Relaxed point defects in Bi25GaO39 (P1)

Each is one defect in a periodic cell, named by the atoms that it adds and removes. Nearby atoms may have rearranged, and its site needn't be the most stable one. Unless it was free, the lattice is the bulk crystal's, which may come from another functional.

Bi in place of one O atom (Bi51Ga2O77, charge -2, atomic moments summing to 0.7 μB), loosely relaxed in r2SCAN:
130
Lattice="5.8834 8.3751 -0.0435 -0.0551 -0.1113 14.4032 11.8738 -8.4219 0.0035" pbc="T T T"
Bi 8.85 -0.042 0.017
Bi 5.894 8.34 0.041
Bi 13.893 -5.29 0.084
Bi 13.939 -1.362 0.24
Bi 10.899 3.106 0.159
Bi 5.014 -1.45 0.262
O 11.749 -5.732 0.436
O 8.743 2.626 0.46
O 9.874 -3.472 1.231
O 13.616 -3.382 1.158
O 7.373 -1.611 1.244
Ga 8.005 -3.375 1.295
O 16.352 -1.624 1.349
O 6.236 1.772 1.314
Ga 5.066 5.017 1.329
O 10.526 5.01 1.336
O 9.171 -6.497 1.383
O 6.939 4.946 1.392
O 4.519 -0.684 2.137
O 13.378 -0.665 2.131
Bi 10.844 -5.322 2.277
Bi 7.796 2.926 2.292
Bi 10.891 -1.421 2.445
Bi 4.258 1.522 2.385
Bi 13.224 1.566 2.455
Bi 7.954 6.871 2.654
O 7.388 -4.26 2.837
O 4.392 4.143 2.835
O 11.636 -7.564 2.971
O 13.589 -5.565 2.992
O 8.637 0.863 3.018
O 10.489 2.863 3.158
Bi 14.092 -3.461 3.301
O 11.747 -3.028 3.38
Bi 5.2 -3.511 3.494
Bi 7.237 -0.611 3.52
Bi 16.201 -0.663 3.625
O 9.032 -1.856 3.656
O 8.854 5.466 3.91
O 2.851 0.22 3.954
O 5.601 1.528 4.021
O 11.441 -0.002 4.124
O 14.56 1.408 4.065
O 6.201 6.624 4.082
Bi 1.291 1.492 4.634
Bi 10.125 1.508 4.772
Bi 8.924 -3.668 4.852
Bi 5.874 4.517 4.888
O 7.113 -2.98 5.698
O 7.342 0.069 5.734
Bi 12.359 -4.118 5.752
O 12.058 2.308 5.781
O 4.205 5.361 5.836
O 16.242 0.079 5.856
Bi 4.907 0.963 5.989
O 3.099 2.217 5.951
O 10.17 4.325 5.969
Bi 13.878 1.065 6.111
Bi 9.023 6.08 6.265
O 9.698 -2.226 6.364
Bi 11.669 -1.401 6.375
O 7.226 5.051 6.596
O 5.79 2.691 6.764
O 8.862 -5.528 6.874
Bi 11.852 4.005 7.21
Bi 7.72 -1.28 7.289
Bi 16.548 -1.356 7.36
Bi 2.879 3.949 7.41
Bi 7.877 2.684 7.483
Bi 10.87 -6.012 7.698
O 5.577 -1.9 7.706
O 14.512 -1.784 7.708
Bi 1.989 0.413 8.312
O 7.707 0.75 8.54
O 10.299 2.869 8.518
O 11.786 -1.966 8.555
Bi 10.748 0.693 8.562
O 12.896 0.841 8.65
O 8.921 6.026 8.55
O 13.37 -6.002 8.66
O 16.176 0.492 8.717
O 4.017 0.67 8.698
O 7.267 3.404 9.349
O 10.385 -4.965 9.446
Bi 4.87 -1.525 9.67
Bi 13.71 -1.507 9.651
Bi 7.082 5.551 9.749
Bi 10.059 -2.731 9.786
Bi 4.806 2.616 9.915
Bi 13.744 2.638 9.941
O 14.228 -3.609 9.951
O 1.362 -0.208 10.214
O 5.618 -3.505 10.36
O 7.244 -1.379 10.447
O 10.11 -0.342 10.457
O 16.087 -1.533 10.562
Bi 7.874 0.578 10.783
Bi 13.019 -5.028 10.904
Bi 16.702 0.431 10.877
Bi 10.107 3.456 10.932
O 5.677 1.162 11.146
O 11.55 -2.893 11.236
O 14.609 1.213 11.214
O 11.989 2.27 11.271
O 3.112 2.351 11.346
O 5.597 4.246 11.333
O 8.51 5.44 11.275
O 8.625 -4.062 11.401
Bi 11.778 0.206 12.148
Bi 2.913 0.253 12.104
Bi 7.221 -2.809 12.303
Bi 4.236 5.452 12.359
O 13.292 -4.111 12.911
O 1.227 1.067 13.022
O 10.242 4.289 13.023
O 9.113 -1.879 13.064
O 10.162 1.112 13.098
O 6.048 6.468 13.071
O 7.147 0.16 13.183
Bi 10.836 -3.312 13.328
O 16.01 0.181 13.291
Bi 7.82 5.053 13.375
Bi 5.897 2.012 13.496
Bi 8.866 -6.298 13.575
O 4.226 0.813 13.885
O 13.096 0.848 13.916
O 11.734 -1.548 14.045
O 2.794 -1.539 14.082
O 7.313 -4.379 14.176
O 4.467 3.996 14.2

Bi in place of one Ga atom (Bi51GaO78, charge +2), loosely relaxed in r2SCAN:
130
Lattice="5.8834 8.3751 -0.0435 -0.0551 -0.1113 14.4032 11.8738 -8.4219 0.0035" pbc="T T T"
Bi 8.95 -0.037 0.022
Bi 13.767 -5.323 0.13
Bi 10.929 3.156 0.112
Bi 13.791 -1.478 0.22
Bi 5.02 -1.373 0.262
O 11.675 -5.855 0.464
O 8.767 2.539 0.489
Ga 7.987 -3.386 1.339
O 13.451 -3.416 1.331
O 15.059 1.686 1.324
Bi 5.121 4.752 1.293
O 10.507 5.017 1.319
O 16.4 -1.69 1.353
O 7.498 -1.576 1.4
O 5.926 2.558 1.362
O 7.141 5.072 1.428
O 9.856 -3.512 1.47
O 13.311 -0.789 2.149
O 4.575 -0.601 2.164
Bi 10.747 -5.516 2.312
Bi 7.959 2.948 2.349
Bi 13.133 1.385 2.414
Bi 4.175 1.519 2.52
Bi 10.765 -1.543 2.676
Bi 2.014 -1.377 2.836
O 7.278 -4.237 2.859
O 8.573 0.83 2.997
O 4.188 4.153 3.008
O 11.693 -7.58 3.142
O 13.373 -5.437 3.212
O 10.396 2.895 3.167
Bi 5.19 -3.486 3.458
Bi 13.859 -3.395 3.457
Bi 7.235 -0.666 3.597
Bi 16.208 -0.651 3.719
O 11.671 -2.96 3.935
O 11.534 0.166 3.994
O 14.491 1.359 4.027
O 5.62 1.458 4.029
O 8.806 5.524 3.96
O 9.1 -1.776 4.141
O 2.731 0.317 4.141
O 6.186 6.62 4.157
Bi 10.142 1.509 4.754
Bi 1.259 1.665 4.833
Bi 8.851 -3.892 4.854
Bi 5.94 4.519 5.022
O 7.169 -3.077 5.809
O 7.227 0.12 5.814
O 16.161 0.107 5.836
O 11.997 2.24 5.827
O 3.176 2.405 5.845
O 4.259 5.389 5.906
O 13.124 -4.012 6.019
Bi 13.805 0.895 6.034
Bi 4.932 0.979 6.046
O 10.159 4.299 6.018
Bi 3.187 -2.289 6.324
Bi 11.908 -2.293 6.269
O 10.153 -3.367 6.623
O 7.26 5.068 6.677
O 8.709 -5.676 6.798
O 5.8 2.742 6.8
Bi 11.862 3.93 7.211
Bi 7.712 -1.256 7.308
Bi 2.931 4.045 7.254
Bi 16.578 -1.217 7.432
Bi 10.801 -5.698 7.483
Bi 7.909 2.651 7.485
O 5.708 -1.79 7.729
O 14.543 -1.735 7.708
Bi 10.822 0.511 8.282
Bi 1.973 0.559 8.303
O 13.342 -5.832 8.536
O 11.963 -2.385 8.532
O 7.652 0.703 8.531
O 16.378 0.759 8.514
O 10.354 2.545 8.541
O 9.087 5.896 8.528
O 4.015 0.738 8.689
O 12.859 0.702 8.684
O 10.298 -4.979 9.378
O 7.358 3.382 9.36
Bi 13.682 -1.493 9.635
Bi 7.174 5.536 9.642
Bi 10.08 -2.838 9.738
Bi 4.911 -1.566 9.691
Bi 13.707 2.638 9.932
Bi 4.837 2.655 9.892
O 5.636 -3.571 10.23
O 14.469 -3.513 10.204
O 1.371 -0.076 10.2
O 10.226 -0.127 10.184
O 16.19 -1.352 10.285
O 7.3 -1.415 10.392
Bi 10.876 -7.75 10.746
Bi 7.948 0.535 10.714
Bi 13.137 -4.96 10.909
Bi 10.15 3.393 10.894
O 5.754 1.234 11.137
O 14.616 1.188 11.133
O 5.635 4.368 11.207
O 8.588 5.504 11.2
O 8.644 -4.089 11.346
O 11.51 -2.905 11.263
O 3.173 2.378 11.346
O 12.048 2.325 11.374
Bi 11.785 0.227 12.1
Bi 2.934 0.268 12.078
Bi 4.246 5.675 12.063
Bi 7.237 -2.851 12.287
O 13.153 -4.122 13.008
O 9.082 -1.855 12.994
O 1.273 1.129 13.029
O 10.132 1.116 13.007
O 10.237 4.307 12.969
O 6.124 6.514 12.956
O 16.063 0.132 13.154
Bi 7.915 5.109 13.227
Bi 10.763 -3.335 13.293
O 7.133 0.18 13.343
Bi 5.936 1.99 13.354
Bi 8.903 -6.442 13.551
O 13.109 0.724 13.883
O 4.306 0.789 13.863
O 4.244 4.039 13.941
O 11.645 -1.568 14.033
O 2.855 -1.481 13.989
O 7.327 -4.314 14.181
Bi 0.006 -0.155 14.371

Bi in place of one Ga atom (Bi51GaO78, charge +1, atomic moments summing to 0.8 μB), loosely relaxed in r2SCAN:
130
Lattice="5.8834 8.3751 -0.0435 -0.0551 -0.1113 14.4032 11.8738 -8.4219 0.0035" pbc="T T T"
Bi 11.902 -8.377 0.01
Bi 8.94 -0.068 -0.007
Bi 13.829 -5.295 0.128
Bi 10.908 3.118 0.107
Bi 13.806 -1.367 0.241
Bi 5.003 -1.414 0.271
O 11.689 -5.792 0.471
O 8.784 2.522 0.476
Bi 5.025 5.034 1.23
Ga 8.013 -3.376 1.323
O 13.624 -3.372 1.323
O 15.023 1.797 1.326
O 6.152 1.941 1.335
O 10.517 4.994 1.312
O 9.886 -3.469 1.422
O 7.493 -1.576 1.377
O 16.238 -1.355 1.378
O 7.159 4.944 1.42
O 13.25 -0.705 2.148
O 4.479 -0.685 2.175
Bi 10.756 -5.441 2.307
Bi 7.885 2.87 2.316
Bi 4.273 1.503 2.442
Bi 13.127 1.493 2.447
Bi 10.827 -1.47 2.704
Bi 2.045 -1.405 2.785
O 7.31 -4.221 2.852
O 8.676 0.783 3.039
O 4.258 4.096 2.985
O 11.65 -7.531 3.148
O 13.364 -5.44 3.189
O 10.427 2.895 3.176
Bi 5.173 -3.476 3.453
Bi 13.949 -3.44 3.471
Bi 7.284 -0.673 3.604
Bi 16.162 -0.599 3.717
O 11.743 -2.926 3.911
O 5.64 1.43 4.031
O 8.815 5.526 3.961
O 11.545 0.182 4.074
O 2.7 0.276 4.113
O 14.488 1.409 4.05
O 6.136 6.601 4.07
O 9.127 -1.796 4.155
Bi 10.127 1.541 4.776
Bi 1.255 1.639 4.799
Bi 8.851 -3.891 4.867
Bi 5.912 4.537 4.946
O 7.176 -3.069 5.823
O 7.243 0.112 5.814
O 12.014 2.274 5.834
O 3.178 2.386 5.823
O 16.179 0.145 5.866
O 4.241 5.386 5.88
O 13.143 -4.028 6.018
Bi 4.919 0.962 6.023
O 10.159 4.317 6.011
Bi 13.781 0.912 6.057
Bi 3.156 -2.287 6.32
Bi 11.937 -2.303 6.264
O 10.185 -3.385 6.614
O 7.235 5.07 6.646
O 8.705 -5.677 6.843
O 5.77 2.72 6.807
Bi 2.958 4.021 7.239
Bi 11.85 3.957 7.222
Bi 7.713 -1.237 7.337
Bi 16.577 -1.213 7.427
Bi 10.801 -5.725 7.491
Bi 7.866 2.65 7.473
O 5.705 -1.776 7.734
O 14.551 -1.752 7.716
Bi 10.814 0.513 8.282
Bi 1.954 0.552 8.315
O 13.345 -5.837 8.54
O 11.973 -2.399 8.531
O 7.614 0.709 8.53
O 16.374 0.74 8.539
O 10.358 2.549 8.542
O 9.075 5.893 8.532
O 3.997 0.717 8.688
O 12.86 0.7 8.651
O 10.3 -4.983 9.381
O 7.339 3.384 9.356
Bi 13.686 -1.516 9.642
Bi 10.094 -2.839 9.739
Bi 4.888 -1.546 9.687
Bi 7.153 5.541 9.655
Bi 4.84 2.637 9.895
Bi 13.707 2.642 9.907
O 5.621 -3.552 10.242
O 14.461 -3.529 10.205
O 1.361 -0.1 10.207
O 10.25 -0.128 10.19
O 7.297 -1.405 10.395
O 16.176 -1.364 10.353
Bi 7.905 0.558 10.746
Bi 10.854 -7.759 10.791
Bi 13.128 -4.98 10.911
Bi 10.135 3.408 10.894
O 5.748 1.214 11.13
O 14.596 1.199 11.126
O 5.626 4.374 11.2
O 8.542 5.506 11.224
O 8.625 -4.089 11.322
O 11.528 -2.912 11.258
O 12.037 2.328 11.345
O 3.165 2.36 11.328
Bi 11.788 0.239 12.075
Bi 2.94 0.259 12.083
Bi 4.207 5.605 12.099
Bi 7.236 -2.836 12.267
O 13.18 -4.119 12.997
O 9.103 -1.875 12.974
O 1.274 1.132 13.005
O 10.136 1.112 12.995
O 10.236 4.291 12.975
O 7.175 0.143 13.225
O 16.064 0.209 13.157
O 6.024 6.431 13.158
Bi 10.801 -3.329 13.314
Bi 7.875 5.079 13.272
Bi 5.946 1.963 13.462
Bi 8.867 -6.349 13.553
O 4.286 0.758 13.87
O 13.092 0.787 13.878
O 4.232 3.893 13.912
O 11.648 -1.55 14.045
O 2.843 -1.513 13.996
O 7.365 -4.327 14.172
